Tetragonal Li2GaPTe from first principles

The formula and the starting structure were drawn at random, so another structure may well be more stable.

How was it computed?
The geometry is from PBEsol (VASP, 520 eV cutoff) under symmetry constraints. Values from the machine-learned potential PET-OMat-S and r2SCAN (VASP) follow a separate relaxation.

Computing times, on virtual CPUs of a shared server
Method | k-points | One run
PBEsol (VASP) | 10×10×5 | 39 s on 1 CPU
r2SCAN (VASP) | 10×10×5 | 90 s on 1 CPU
PET-OMat-S | n/a | under 1 s on 1 CPU
One run is the wall time to compute the 5-atom cell from scratch, at fixed geometry with those k-points, plus any analysis of its bands, orbitals and charges, which differs between methods.

The density of states is a broadened average over interpolated bands, and can be 20% or more from the value at the Fermi level itself. PBEsol: This metal's shear constants change too much with the k-mesh or smearing to give. The formation energy's elemental references include orthorhombic P.

Where are the atoms?
data_Li2GaPTe
_symmetry_space_group_name_H-M 'P4/mmm'
_symmetry_Int_Tables_number 123
_cell_length_a 3.569
_cell_length_b 3.569
_cell_length_c 7.692
_cell_angle_alpha 90
_cell_angle_beta 90
_cell_angle_gamma 90
loop_
_atom_site_label
_atom_site_fract_x
_atom_site_fract_y
_atom_site_fract_z
Li1 0.5 0.5 0.1823
P1 0.5 0.5 0.5
Ga1 0 0 0.5
Te1 0 0 0

What is known of its stability?
At 0 K, PBEsol finds no imaginary vibration at the zone centre.

What does the calculation predict?
Formation energy (eV/atom): PBEsol gives −0.469, PET-OMat-S gives −0.476, r2SCAN gives −0.541
Volume per atom (Å³): PBEsol gives 19.59, PET-OMat-S gives 20.27, r2SCAN gives 20.06
Bulk modulus (GPa): PBEsol gives 42, PET-OMat-S gives 40
Density of states at E_F (states/eV per atom): PBEsol gives 0.25, r2SCAN gives 0.23
Highest phonon at Γ (cm⁻¹): PBEsol gives 422, PET-OMat-S gives 404

It has no band gap in PBEsol.